Relaxed structures from a DFT study of these cases:
- MoCl5 adsorbed on a full inhibitor layer of acetic acid (bound by AcOH + OH* → C2H3O2* + H2O; 6.7 per nm²) on amorphous HfO2 with 6.7 OH per nm²
- the reaction MoCl5 → MoCl4* + Cl* at a full inhibitor layer of acetic acid (bound by AcOH + OH* → C2H3O2* + H2O; 6.7 per nm²) on amorphous HfO2 with 6.7 OH per nm²
- MoCl5 adsorbed on a full inhibitor layer of acetic acid (bound by AcOH + OH* → C2H3O2* + H2O; 6.7 per nm²), less one molecule per cell, on amorphous HfO2 with 6.7 OH per nm²
- the reaction O-H* + MoCl5 → O-MoCl4* + HCl at a full inhibitor layer of acetic acid (bound by AcOH + OH* → C2H3O2* + H2O; 6.7 per nm²), less one molecule per cell, on amorphous HfO2 with 6.7 OH per nm²
- the reaction MoCl5 → MoCl4* + Cl* at a full inhibitor layer of acetic acid (bound by AcOH + OH* → C2H3O2* + H2O; 6.7 per nm²), less one molecule per cell, on amorphous HfO2 with 6.7 OH per nm²

They can include metastable forms and reference structures, such as a clean host or a free molecule. Learned potentials proposed many of the starting structures, and made any amorphous part.

A slab (C14Cl5H28Hf28MoO70, net moment 1.5 μB), relaxed in r2SCAN+rVV10 with the first 49 atoms held:
146
Lattice="11.0452 0 0 -0.3012 10.8186 0 0 0 32.5" pbc="T T F"
H 3.936 6.808 6
O 4.147 7.473 6.655
H 0.503 1.544 7.021
H 2.618 3.776 7.005
O 1.034 0.885 7.479
O 1.971 3.436 7.627
H 6.892 8.544 7.691
O 1.544 9.102 7.869
O 9.528 8.735 8.066
Hf 3.057 7.979 8.209
H 4.377 10.627 8.22
O 2.018 6.307 8.3
O 4.565 9.685 8.312
O 6.901 8.257 8.61
Hf -0.088 9.996 8.559
O 10.165 4.413 8.75
Hf 2.333 1.742 8.914
O 4.261 1.958 8.916
Hf 1.026 4.792 8.981
H 6.879 6.044 8.958
O 9.872 0.572 9.287
O 6.962 5.309 9.578
O 7.571 2.533 9.751
Hf 8.725 8.243 9.782
O 1.72 0.124 9.932
Hf 5.617 9.168 10.042
O 1.548 3.061 10.13
Hf 8.717 4.309 10.109
O 3.958 7.954 10.117
Hf 5.618 2.347 10.356
O 9.403 6.454 10.389
O 10.53 9.066 10.431
O 5.564 0.263 10.567
Hf 8.797 1.012 10.78
O 7.66 9.826 10.836
O 0.983 5.385 10.872
O 5.046 4.194 10.951
O 6.887 7.56 10.973
O 9.74 2.813 11.216
Hf 6.206 5.764 11.69
O 1.466 8.172 11.661
Hf 0.733 10.249 11.7
Hf -0.152 6.857 11.828
Hf 0.517 3.438 11.92
O 7.726 4.499 11.956
O 4.279 2.079 12.061
O 6.846 1.814 12.203
Hf 3.387 7.977 12.179
O 5.192 9.052 12.168
O 10.009 0.18 12.205
O 0.977 1.463 12.31
O 4.193 6.113 12.332
O 10.287 5.021 12.566
O 2.819 10.168 12.563
Hf 5.179 0.304 12.685
Hf 4.027 4.016 12.718
O 9.408 8.11 12.78
Hf 7.392 8.687 12.778
O 2.115 3.779 13.205
O 6.793 6.819 13.453
O 6.683 10.457 13.521
Hf 7.4 3.116 13.647
O 5.659 4.087 13.743
O 0.427 9.893 13.694
O 0.463 6.814 13.891
Hf 10.736 1.043 13.963
O 8.778 1.682 14.227
O 10.947 3.093 14.172
O 3.035 8.087 14.232
Hf 10.236 5.075 14.536
O 4.343 0.396 14.581
Hf 2.249 10.067 14.648
O 8.274 4.607 14.839
Hf 10.159 8.614 14.871
O 7.949 8.743 14.864
O 1.562 1.169 15.007
O 3.28 5.25 15.063
Hf 7.92 0.107 15.25
Hf 1.807 3.215 15.18
O 9.634 10.558 15.304
O 6.543 1.812 15.369
Hf 7.448 6.662 15.376
O 9.46 6.738 15.361
Hf 1.866 6.815 15.386
O 0.813 4.972 15.721
O 3.753 2.863 15.838
O 1.056 8.669 15.761
O 5.678 7.778 16.002
O 5.772 9.981 16.197
H 6.749 4.402 16.311
O 6.213 5.21 16.327
Hf 4.932 1.254 16.37
Hf 4.236 4.747 16.711
C 5.608 8.813 16.702
O 3.021 10.433 16.722
O 9.736 8.63 17.071
O 1.06 2.752 17.197
O 3.277 6.66 17.273
O 8.196 0.439 17.359
O 7.971 7.283 17.411
H 0.674 0.153 17.598
C 2.76 0.193 17.749
O 1.14 6.84 17.661
O 5.307 3.144 17.774
C 8.993 7.94 17.802
O 2.579 4.171 17.968
C 1.585 3.391 18.137
C 2.279 6.791 18.127
H 1.042 9.458 18.131
O 6.16 0.819 18.191
O 3.384 1.152 18.238
C 5.378 8.685 18.178
C 1.145 10.536 18.244
C 7.386 0.583 18.323
H 5.156 7.658 18.442
H 4.607 9.373 18.52
H 6.306 8.972 18.677
C 5.202 3.738 18.923
O 4.965 4.965 18.902
H 1.283 0.056 19.265
C 9.348 7.849 19.259
H 9.974 6.96 19.374
H 0.165 2.617 19.533
C 1.036 3.266 19.517
Cl 8.439 4.33 19.614
C 2.573 6.939 19.577
H 9.941 8.708 19.565
C 7.956 0.46 19.708
H 2.991 7.935 19.745
H 8.377 10.465 19.738
H 8.503 1.376 19.948
H 0.765 4.255 19.892
H 3.327 6.216 19.885
H 8.465 7.726 19.884
H 4.481 2.195 20.141
H 1.809 2.871 20.178
C 5.258 2.961 20.186
H 1.658 6.839 20.156
H 6.204 2.429 20.266
H 7.175 0.307 20.449
H 5.112 3.624 21.034
Cl 6.777 6.333 21.591
Mo 8.409 4.692 21.825
Cl 10.02 3.041 22.17
Cl 9.862 6.238 22.552
Cl 7.088 3.625 23.293

A slab (C14H28Hf28O70), relaxed in r2SCAN+rVV10 with the first 49 atoms held:
140
Lattice="11.0452 0 0 -0.3012 10.8186 0 0 0 30" pbc="T T F"
H 3.936 6.808 6
O 4.147 7.473 6.655
H 0.503 1.544 7.021
H 2.618 3.776 7.005
O 1.034 0.885 7.479
O 1.971 3.436 7.627
H 6.892 8.544 7.691
O 1.544 9.102 7.87
O 9.528 8.735 8.066
Hf 3.057 7.979 8.209
H 4.377 10.627 8.22
O 2.018 6.307 8.3
O 4.565 9.685 8.312
O 6.901 8.257 8.61
Hf -0.088 9.996 8.559
O 10.165 4.413 8.75
Hf 2.333 1.742 8.914
O 4.261 1.958 8.916
Hf 1.026 4.792 8.981
H 6.879 6.044 8.958
O 9.872 0.572 9.287
O 6.962 5.309 9.578
O 7.571 2.533 9.751
Hf 8.725 8.243 9.782
O 1.72 0.124 9.932
Hf 5.617 9.168 10.042
O 1.548 3.061 10.13
Hf 8.717 4.309 10.109
O 3.958 7.954 10.117
Hf 5.618 2.347 10.356
O 9.403 6.454 10.389
O 10.53 9.066 10.431
O 5.564 0.263 10.567
Hf 8.797 1.012 10.78
O 7.66 9.826 10.836
O 0.983 5.385 10.872
O 5.046 4.194 10.951
O 6.887 7.56 10.973
O 9.74 2.813 11.216
Hf 6.206 5.764 11.69
O 1.466 8.172 11.661
Hf 0.733 10.249 11.7
Hf -0.152 6.857 11.828
Hf 0.517 3.438 11.92
O 7.726 4.499 11.956
O 4.279 2.079 12.061
O 6.846 1.814 12.203
Hf 3.387 7.977 12.179
O 5.192 9.052 12.168
O 9.959 0.155 12.223
O 0.984 1.469 12.308
O 4.194 6.114 12.333
O 10.286 5.023 12.57
O 2.823 10.167 12.572
Hf 5.172 0.303 12.682
Hf 4.024 4.015 12.713
O 9.414 8.097 12.793
Hf 7.403 8.703 12.765
O 2.116 3.8 13.219
O 6.796 6.832 13.443
O 6.672 10.459 13.526
Hf 7.405 3.122 13.63
O 5.658 4.083 13.735
O 0.427 9.889 13.695
Hf 10.724 1.042 13.927
O 0.467 6.811 13.894
O 8.773 1.692 14.229
O 10.942 3.095 14.175
O 3.028 8.091 14.237
Hf 10.237 5.081 14.539
O 4.337 0.414 14.587
Hf 2.243 10.076 14.654
O 8.27 4.619 14.831
Hf 10.155 8.624 14.869
O 7.953 8.752 14.864
O 1.552 1.168 15.021
O 3.282 5.269 15.079
Hf 7.925 0.116 15.239
Hf 1.793 3.204 15.176
O 9.637 10.565 15.308
O 6.544 1.823 15.369
Hf 7.448 6.676 15.358
O 9.462 6.746 15.373
Hf 1.862 6.821 15.384
O 0.813 4.967 15.734
O 1.05 8.673 15.775
O 3.744 2.879 15.883
O 5.671 7.795 15.99
H 6.71 4.412 16.172
O 5.774 9.998 16.199
O 6.189 5.225 16.272
Hf 4.938 1.271 16.362
Hf 4.223 4.765 16.724
C 5.596 8.827 16.69
O 3.028 10.454 16.731
O 9.717 8.617 17.119
O 1.129 2.791 17.244
O 3.251 6.677 17.281
O 8.196 0.445 17.36
O 7.941 7.268 17.409
H 0.696 0.192 17.611
O 1.115 6.838 17.697
C 2.783 0.213 17.766
O 5.393 3.211 17.777
C 8.972 7.9 17.817
O 2.645 4.188 18.08
C 2.261 6.803 18.142
H 1.05 9.485 18.125
O 6.162 0.826 18.206
C 1.648 3.407 18.201
C 5.351 8.695 18.164
C 7.383 0.562 18.322
O 3.418 1.16 18.266
C 1.161 10.561 18.254
H 5.114 7.668 18.417
H 4.585 9.39 18.501
H 6.279 8.968 18.671
C 5.556 3.906 18.849
O 5.112 5.076 18.865
H 1.301 0.067 19.28
H 9.934 6.816 19.338
C 9.322 7.72 19.273
H 0.231 2.566 19.567
C 1.073 3.254 19.575
C 2.582 6.963 19.588
H 9.922 8.552 19.637
C 7.955 0.343 19.698
H 7.29 3.098 19.743
H 2.997 7.963 19.741
H 8.156 10.194 19.722
H 8.724 1.093 19.89
H 0.753 4.233 19.936
H 3.344 6.242 19.881
H 8.428 7.573 19.879
C 6.259 3.317 20.023
H 1.853 2.892 20.245
H 1.679 6.859 20.184
H 5.788 2.369 20.279
H 7.187 0.389 20.466
H 6.246 4.012 20.857

A slab (C14H28Hf28O70), relaxed in r2SCAN+rVV10 with the first 49 atoms held:
140
Lattice="11.0452 0 0 -0.3012 10.8186 0 0 0 30" pbc="T T F"
H 3.936 6.808 6
O 4.147 7.473 6.655
H 0.503 1.544 7.021
H 2.618 3.776 7.005
O 1.034 0.885 7.479
O 1.971 3.436 7.627
H 6.892 8.544 7.691
O 1.544 9.102 7.87
O 9.528 8.735 8.066
Hf 3.057 7.979 8.209
H 4.377 10.627 8.22
O 2.018 6.307 8.3
O 4.565 9.685 8.312
O 6.901 8.257 8.61
Hf -0.088 9.996 8.559
O 10.165 4.413 8.75
Hf 2.333 1.742 8.914
O 4.261 1.958 8.916
Hf 1.026 4.792 8.981
H 6.879 6.044 8.958
O 9.872 0.572 9.287
O 6.962 5.309 9.578
O 7.571 2.533 9.751
Hf 8.725 8.243 9.782
O 1.72 0.124 9.932
Hf 5.617 9.168 10.042
O 1.548 3.061 10.13
Hf 8.717 4.309 10.109
O 3.958 7.954 10.117
Hf 5.618 2.347 10.356
O 9.403 6.454 10.389
O 10.53 9.066 10.431
O 5.564 0.263 10.567
Hf 8.797 1.012 10.78
O 7.66 9.826 10.836
O 0.983 5.385 10.872
O 5.046 4.194 10.951
O 6.887 7.56 10.973
O 9.74 2.813 11.216
Hf 6.206 5.764 11.69
O 1.466 8.172 11.661
Hf 0.733 10.249 11.7
Hf -0.152 6.857 11.828
Hf 0.517 3.438 11.92
O 7.726 4.499 11.956
O 4.279 2.079 12.061
O 6.846 1.814 12.203
Hf 3.387 7.977 12.179
O 5.192 9.052 12.168
O 9.948 0.156 12.227
O 0.996 1.451 12.311
O 4.204 6.088 12.352
O 10.278 5.03 12.542
O 2.817 10.158 12.542
Hf 5.18 0.285 12.681
Hf 3.992 3.989 12.733
O 9.401 8.079 12.791
Hf 7.405 8.681 12.764
O 2.126 3.808 13.274
O 6.792 6.8 13.452
O 6.691 10.441 13.52
Hf 7.403 3.06 13.702
O 0.416 9.858 13.683
Hf 10.713 1.033 13.921
O 0.449 6.812 13.866
O 5.559 4.042 14.015
O 10.947 3.095 14.051
O 8.765 1.684 14.25
O 3.051 8.109 14.212
Hf 10.254 5.057 14.508
O 4.344 0.315 14.565
Hf 2.232 10.045 14.634
O 8.285 4.626 14.721
Hf 10.178 8.598 14.87
O 7.971 8.728 14.859
O 1.513 1.094 15.049
O 3.411 5.429 15.027
Hf 7.93 0.062 15.25
O 6.521 1.748 15.337
Hf 1.677 3.101 15.298
Hf 1.902 6.795 15.308
O 9.635 10.539 15.288
Hf 7.517 6.673 15.362
O 9.508 6.713 15.432
O 3.71 2.72 15.666
O 0.856 4.996 15.685
O 1.049 8.611 15.769
O 5.635 7.743 15.858
Hf 4.743 4.445 15.99
O 5.773 9.934 16.192
Hf 4.922 1.149 16.37
O 10.869 2.654 16.608
O 6.51 5.292 16.562
C 5.478 8.745 16.585
O 2.999 10.384 16.681
O 9.778 8.642 17.118
H 7.015 4.741 17.213
O 8.217 0.357 17.377
O 2.23 6.718 17.432
O 7.881 7.468 17.386
O 1.721 3.177 17.545
O 5.312 3.049 17.559
H 0.395 10.812 17.559
C 0.483 2.912 17.654
C 2.786 0.104 17.757
O 3.904 5.288 17.793
C 8.914 8.075 17.818
H 3.871 8.29 17.88
C 4.927 8.547 17.965
O 6.175 0.753 18.183
C 2.892 5.935 18.17
H 1.105 9.369 18.197
C 7.408 0.545 18.327
O 3.46 1.005 18.277
C 1.169 10.456 18.25
H 5.451 7.697 18.403
O 7.135 3.77 18.617
H 5.029 9.439 18.577
C 6.005 3.295 18.656
H 10.038 2.213 18.99
C 10.845 2.942 18.981
H 10.392 3.929 19.108
H 1.284 0.024 19.25
C 9.096 8.065 19.315
C 2.471 5.791 19.601
H 9.332 7.042 19.62
H 9.901 8.729 19.62
C 7.944 0.546 19.73
H 8.941 0.114 19.769
H 0.507 2.768 19.79
H 2.235 4.739 19.771
H 1.609 6.414 19.821
H 8.163 8.335 19.81
H 4.754 2.092 19.899
C 5.283 3.041 19.94
H 4.53 3.827 20.034
H 7.987 1.584 20.069
H 3.306 6.053 20.253
H 7.262 0.013 20.392
H 5.968 3.093 20.783

A slab (C14Cl5H28Hf28MoO70, net moment 1 μB), relaxed in r2SCAN+rVV10 with the first 49 atoms held:
146
Lattice="11.0452 0 0 -0.3012 10.8186 0 0 0 32.5" pbc="T T F"
H 3.936 6.808 6
O 4.147 7.473 6.655
H 0.503 1.544 7.021
H 2.618 3.776 7.005
O 1.034 0.885 7.479
O 1.971 3.436 7.627
H 6.892 8.544 7.691
O 1.544 9.102 7.869
O 9.528 8.735 8.066
Hf 3.057 7.979 8.209
H 4.377 10.627 8.22
O 2.018 6.307 8.3
O 4.565 9.685 8.312
O 6.901 8.257 8.61
Hf -0.088 9.996 8.559
O 10.165 4.413 8.75
Hf 2.333 1.742 8.914
O 4.261 1.958 8.916
Hf 1.026 4.792 8.981
H 6.879 6.044 8.958
O 9.872 0.572 9.287
O 6.962 5.309 9.578
O 7.571 2.533 9.751
Hf 8.725 8.243 9.782
O 1.72 0.124 9.932
Hf 5.617 9.168 10.042
O 1.548 3.061 10.13
Hf 8.717 4.309 10.109
O 3.958 7.954 10.117
Hf 5.618 2.347 10.356
O 9.403 6.454 10.389
O 10.53 9.066 10.431
O 5.564 0.263 10.567
Hf 8.797 1.012 10.78
O 7.66 9.826 10.836
O 0.983 5.385 10.872
O 5.046 4.194 10.951
O 6.887 7.56 10.973
O 9.74 2.813 11.216
Hf 6.206 5.764 11.69
O 1.466 8.172 11.661
Hf 0.733 10.249 11.7
Hf -0.152 6.857 11.828
Hf 0.517 3.438 11.92
O 7.726 4.499 11.956
O 4.279 2.079 12.061
O 6.846 1.814 12.203
Hf 3.387 7.977 12.179
O 5.192 9.052 12.168
O 9.976 0.188 12.217
O 1.006 1.501 12.333
O 4.169 6.107 12.342
O 2.792 10.161 12.53
Hf 5.215 0.301 12.649
O 10.296 5.018 12.572
Hf 4.015 3.988 12.694
O 9.39 8.096 12.767
Hf 7.394 8.681 12.772
O 2.143 3.888 13.377
O 6.776 6.819 13.46
O 6.691 10.459 13.503
Hf 7.356 3.12 13.691
O 5.618 4.153 13.745
O 0.396 9.902 13.684
Hf 10.72 1.062 13.937
O 0.407 6.853 13.896
O 8.774 1.711 14.229
O 10.955 3.107 14.215
O 2.994 8.112 14.221
O 4.309 0.328 14.506
Hf 10.217 5.087 14.538
Hf 2.203 10.043 14.61
O 8.237 4.635 14.811
O 7.935 8.746 14.85
Hf 10.113 8.604 14.851
O 1.573 1.171 15.06
Hf 7.93 0.109 15.225
O 6.49 1.801 15.248
Hf 1.753 3.179 15.309
O 9.628 10.57 15.291
Hf 7.404 6.627 15.389
O 9.41 6.733 15.394
Hf 1.832 6.868 15.402
O 3.461 5.65 15.523
O 0.819 5.044 15.704
O 3.88 2.906 15.799
O 0.992 8.681 15.766
O 5.62 7.81 15.932
Hf 4.878 1.189 16.204
O 5.777 10.012 16.173
O 6.252 5.229 16.641
C 5.493 8.839 16.62
O 3.002 10.363 16.662
Hf 4.299 4.646 16.883
O 9.704 8.657 17.05
O 0.499 2.709 17.153
O 8.096 0.499 17.332
H 6.859 4.869 17.315
O 7.848 7.431 17.372
O 2.308 3.86 17.489
H 0.634 0.079 17.607
C 2.724 0.179 17.643
O 1.889 6.962 17.597
C 8.879 8.065 17.78
O 6.064 1.095 18.036
O 3.293 1.219 18.026
C 1.246 3.31 17.959
H 3.931 8.436 17.965
C 4.979 8.721 18.02
H 1.081 9.41 18.119
C 7.243 0.671 18.244
C 1.153 10.492 18.213
O 3.679 5.928 18.437
H 5.524 7.922 18.523
O 5.123 3.591 18.627
C 2.599 6.586 18.562
H 5.051 9.658 18.566
Cl 8.634 4.543 18.817
H 1.335 0.024 19.238
C 9.152 8.073 19.252
C 0.919 3.43 19.4
H 9.857 7.259 19.443
H 0.018 4.04 19.494
H 9.628 9.006 19.548
C 7.622 0.263 19.628
H 7.144 10.004 19.702
H 8.681 0.436 19.795
H 0.662 2.453 19.809
C 5.305 3.158 19.775
H 8.258 7.87 19.837
C 2.164 6.954 19.947
H 3.389 2.271 20.031
H 1.736 3.879 19.957
H 1.919 8.016 19.985
H 1.242 6.414 20.18
O 6.475 3.148 20.312
H 7.027 0.769 20.382
Cl 6.274 6.102 20.529
C 4.207 2.646 20.637
H 2.929 6.708 20.679
Mo 7.811 4.414 21.058
H 3.87 3.492 21.247
H 4.584 1.888 21.319
Cl 9.203 2.598 21.456
Cl 9.378 5.896 21.801
Cl 6.885 4.2 23.151

A slab (C14Cl5H28Hf28MoO70, net moment 1 μB), relaxed in r2SCAN+rVV10 with the first 49 atoms held:
146
Lattice="11.0452 0 0 -0.3012 10.8186 0 0 0 32.5" pbc="T T F"
H 3.936 6.808 6
O 4.147 7.473 6.655
H 0.503 1.544 7.021
H 2.618 3.776 7.005
O 1.034 0.885 7.479
O 1.971 3.436 7.627
H 6.892 8.544 7.691
O 1.544 9.102 7.869
O 9.528 8.735 8.066
Hf 3.057 7.979 8.209
H 4.377 10.627 8.22
O 2.018 6.307 8.3
O 4.565 9.685 8.312
O 6.901 8.257 8.61
Hf -0.088 9.996 8.559
O 10.165 4.413 8.75
Hf 2.333 1.742 8.914
O 4.261 1.958 8.916
Hf 1.026 4.792 8.981
H 6.879 6.044 8.958
O 9.872 0.572 9.287
O 6.962 5.309 9.578
O 7.571 2.533 9.751
Hf 8.725 8.243 9.782
O 1.72 0.124 9.932
Hf 5.617 9.168 10.042
O 1.548 3.061 10.13
Hf 8.717 4.309 10.109
O 3.958 7.954 10.117
Hf 5.618 2.347 10.356
O 9.403 6.454 10.389
O 10.53 9.066 10.431
O 5.564 0.263 10.567
Hf 8.797 1.012 10.78
O 7.66 9.826 10.836
O 0.983 5.385 10.872
O 5.046 4.194 10.951
O 6.887 7.56 10.973
O 9.74 2.813 11.216
Hf 6.206 5.764 11.69
O 1.466 8.172 11.661
Hf 0.733 10.249 11.7
Hf -0.152 6.857 11.828
Hf 0.517 3.438 11.92
O 7.726 4.499 11.956
O 4.279 2.079 12.061
O 6.846 1.814 12.203
Hf 3.387 7.977 12.179
O 5.192 9.052 12.168
O 9.978 0.17 12.202
O 1.021 1.48 12.305
O 4.17 6.111 12.38
O 10.302 5.074 12.625
O 2.8 10.153 12.578
Hf 5.22 0.3 12.667
Hf 4.036 3.937 12.742
O 9.399 8.109 12.759
Hf 7.399 8.692 12.764
O 2.133 3.978 13.258
O 6.803 6.835 13.446
O 6.69 10.464 13.512
Hf 7.441 3.16 13.638
O 5.709 4.242 13.711
O 0.407 9.888 13.678
Hf 10.707 1.062 13.904
O 0.428 6.943 13.931
O -0.065 3.119 14.047
O 8.788 1.715 14.202
O 3.098 8.083 14.284
O 4.325 0.352 14.548
Hf 10.302 5.074 14.588
Hf 2.208 10.169 14.635
O 8.306 4.649 14.785
Hf 10.09 8.624 14.827
O 7.973 8.758 14.831
O 1.511 1.133 15.005
Hf 7.932 0.135 15.232
O 6.539 1.9 15.211
Hf 1.769 3.143 15.226
O 3.794 2.964 15.289
H 5.609 4.778 15.317
O 9.634 10.582 15.289
Hf 7.426 6.634 15.373
O 9.463 6.73 15.382
Hf 1.827 7.022 15.377
O 1.112 5.09 15.575
O 1.042 8.773 15.781
O 5.707 7.912 15.861
Hf 4.882 1.523 16.125
O 5.888 5.263 16.142
O 5.792 10.125 16.153
C 5.419 8.947 16.494
O 10.95 2.934 16.638
O 3.198 0.145 16.816
O 9.706 8.59 17.074
H 0.513 0.164 17.243
O 8.122 0.513 17.3
O 1.937 3.072 17.412
O 7.892 7.309 17.353
H 3.553 8.602 17.419
O 1.722 6.969 17.535
C 0.679 3.019 17.636
O 3.6 5.845 17.563
C 4.582 8.814 17.715
C 8.994 7.822 17.759
C 2.532 0.302 17.911
H 0.843 9.518 17.91
O 4.802 2.729 18.01
Hf 5.401 4.711 18.046
C 0.849 10.601 18.046
Cl 7.728 3.972 18.136
C 2.705 6.512 18.181
C 7.418 0.532 18.346
O 6.191 0.892 18.28
H 4.969 7.987 18.305
H 4.588 9.712 18.314
O 3.032 0.886 18.895
H 0.754 0.053 19.021
C 0.162 3.089 19.03
H 10.243 2.589 19.104
C 9.458 7.458 19.138
H 10.522 7.664 19.236
H 0 4.145 19.27
O 5.898 6.151 19.286
H 9.247 6.403 19.318
H 8.84 10.81 19.427
C 8.066 0.041 19.59
C 2.758 6.888 19.627
H 0.893 2.691 19.733
H 2.419 7.92 19.716
Mo 4.697 1.792 19.765
H 7.373 9.856 19.783
H 8.903 8.035 19.878
Cl 3.81 4.112 20.048
H 3.746 6.779 20.058
H 2.056 6.261 20.18
C 6.494 6.793 20.284
O 6.499 8.004 20.328
H 7.822 0.643 20.458
Cl 4.769 10.487 20.622
Cl 6.486 2.657 20.87
H 7.77 5.185 20.86
C 7.12 5.925 21.328
Cl 3.281 1.777 21.674
H 6.336 5.368 21.845
H 7.669 6.537 22.038

A slab (C14Cl5H28Hf28MoO70, net moment 1 μB), relaxed in r2SCAN+rVV10 with the first 49 atoms held:
146
Lattice="11.0452 0 0 -0.3012 10.8186 0 0 0 32.5" pbc="T T F"
H 3.936 6.808 6
O 4.147 7.473 6.655
H 0.503 1.544 7.021
H 2.618 3.776 7.005
O 1.034 0.885 7.479
O 1.971 3.436 7.627
H 6.892 8.544 7.691
O 1.544 9.102 7.869
O 9.528 8.735 8.066
Hf 3.057 7.979 8.209
H 4.377 10.627 8.22
O 2.018 6.307 8.3
O 4.565 9.685 8.312
O 6.901 8.257 8.61
Hf -0.088 9.996 8.559
O 10.165 4.413 8.75
Hf 2.333 1.742 8.914
O 4.261 1.958 8.916
Hf 1.026 4.792 8.981
H 6.879 6.044 8.958
O 9.872 0.572 9.287
O 6.962 5.309 9.578
O 7.571 2.533 9.751
Hf 8.725 8.243 9.782
O 1.72 0.124 9.932
Hf 5.617 9.168 10.042
O 1.548 3.061 10.13
Hf 8.717 4.309 10.109
O 3.958 7.954 10.117
Hf 5.618 2.347 10.356
O 9.403 6.454 10.389
O 10.53 9.066 10.431
O 5.564 0.263 10.567
Hf 8.797 1.012 10.78
O 7.66 9.826 10.836
O 0.983 5.385 10.872
O 5.046 4.194 10.951
O 6.887 7.56 10.973
O 9.74 2.813 11.216
Hf 6.206 5.764 11.69
O 1.466 8.172 11.661
Hf 0.733 10.249 11.7
Hf -0.152 6.857 11.828
Hf 0.517 3.438 11.92
O 7.726 4.499 11.956
O 4.279 2.079 12.061
O 6.846 1.814 12.203
Hf 3.387 7.977 12.179
O 5.192 9.052 12.168
O 9.966 0.177 12.213
O 0.997 1.496 12.323
O 4.171 6.108 12.34
O 2.795 10.149 12.538
O 10.298 5.019 12.565
Hf 5.214 0.305 12.663
Hf 4.01 3.992 12.669
O 9.394 8.085 12.782
Hf 7.397 8.676 12.774
O 2.147 3.895 13.367
O 6.767 6.828 13.471
O 6.689 10.448 13.513
Hf 7.336 3.127 13.7
O 5.588 4.141 13.744
O 0.388 9.889 13.68
Hf 10.693 1.049 13.924
O 0.43 6.824 13.914
O 8.753 1.718 14.244
O 10.936 3.1 14.187
O 2.997 8.08 14.238
O 4.279 0.379 14.511
Hf 10.234 5.097 14.532
Hf 2.202 10.032 14.613
O 8.248 4.673 14.755
Hf 10.133 8.609 14.874
O 7.933 8.728 14.867
O 1.536 1.148 15.015
Hf 7.901 0.125 15.237
O 6.437 1.803 15.207
Hf 1.73 3.14 15.262
O 9.601 10.566 15.282
Hf 7.44 6.677 15.4
O 9.441 6.739 15.423
Hf 1.852 6.849 15.461
O 0.832 4.991 15.73
O 3.423 5.625 15.826
O 0.996 8.682 15.766
O 5.664 7.833 16.036
O 3.679 2.903 16.109
Hf 4.842 1.223 16.242
O 5.779 10.051 16.216
O 2.99 10.392 16.646
C 5.545 8.876 16.709
Cl 6.427 4.814 17.007
O 0.74 2.668 17.143
O 9.717 8.7 17.09
O 8.119 0.672 17.312
Hf 3.995 4.608 17.346
O 7.88 7.448 17.383
H 0.663 0.088 17.608
O 1.746 7.053 17.649
C 2.751 0.146 17.696
C 8.849 8.157 17.812
O 6.11 1.382 17.972
C 5.115 8.821 18.134
H 1.066 9.401 18.117
O 3.384 1.106 18.161
C 7.332 1.111 18.195
C 1.088 3.325 18.16
O 2.114 4.07 18.161
H 4.031 8.712 18.164
C 1.159 10.479 18.229
O 3.579 6.221 18.604
H 5.547 7.949 18.618
C 2.456 6.824 18.661
H 5.375 9.736 18.662
O 4.647 3.67 19.168
C 8.932 8.35 19.299
H 1.031 10.815 19.257
H 10.691 2.371 19.41
C 0.253 3.272 19.392
H 10.623 4.133 19.378
C 7.852 1.319 19.579
H 9.698 9.081 19.552
H 8.824 0.848 19.696
H 7.964 8.659 19.695
H 7.939 2.392 19.775
O 6.469 6.339 19.796
H 9.164 7.394 19.775
C 1.999 7.276 20.006
H 1.048 7.797 19.951
H 7.147 0.921 20.31
H 4.634 1.129 20.261
C 4.988 3.202 20.278
H 0.867 3.359 20.287
H 2.769 7.907 20.457
H 3.241 2.084 20.698
H 1.92 6.401 20.655
C 4.317 1.997 20.84
O 5.939 3.701 20.967
Mo 6.572 5.608 21.272
Cl 8.676 4.611 21.44
Cl 5.01 9.573 21.641
H 4.574 1.864 21.886
H 5.85 8.675 22.109
Cl 4.511 5.837 22.32
Cl 7.385 7.343 22.646
